Relaxed structures from a DFT study of the aqueous cleavage of the As-O bond of As(OH)2-OAs(OH)2 (a cluster model of the native oxide of a III-V compound of As) by HCl; 3 further explicit waters, its parts already together

They can include metastable forms and fragments. Learned potentials proposed many of the starting structures.

The reactants' complex (2 As, 1 Cl, 11 H and 8 O atoms, singlet), relaxed in B3LYP-D4 in a continuum of water:
22
pbc="F F F"
O 1.885 -0.054 1.435
As 2.503 -0.814 -0.106
O 2.678 -2.521 0.446
O 0.871 -0.975 -0.951
As -0.697 -1.738 -0.343
O -0.695 -1.068 1.336
O 0.016 -3.288 0.301
Cl -2.291 1.604 1.569
O -2.355 1.385 -1.537
O 0.653 2.338 0.672
O 0.202 1.47 -1.667
H 1.009 -0.449 1.662
H 1.795 -2.946 0.552
H -1.24 -0.239 1.377
H -0.073 -3.988 -0.369
H -0.246 2.207 1.058
H -0.827 1.457 -1.705
H -2.461 1.476 -0.556
H -2.81 2.152 -1.919
H 1.178 1.575 1.018
H 0.481 0.508 -1.533
H 0.424 1.907 -0.743

The products' complex (2 As, 1 Cl, 11 H and 8 O atoms, singlet), relaxed in B3LYP-D4 in a continuum of water:
22
pbc="F F F"
O -1.068 -2.774 0.515
As 0.396 -1.979 1.29
O -0.494 -0.449 1.6
O 1.264 -1.536 -0.251
As -2.344 -0.142 -1.975
O -1.438 0.653 -0.652
O -2.89 -1.538 -1.035
Cl -0.489 -1.139 -3.01
O 2.367 1.068 -0.016
O 0.416 2.372 -1.392
O 1.29 1.448 2.534
H -0.864 -3.689 0.253
H -0.876 -0.064 0.762
H -0.799 1.369 -0.968
H -2.198 -1.953 -0.445
H 2.059 0.141 -0.124
H 2.092 1.292 0.903
H 0.652 -1.393 -1.002
H 0.326 3.26 -1.014
H 1.182 1.957 -0.909
H 0.83 2.292 2.657
H 0.586 0.806 2.277
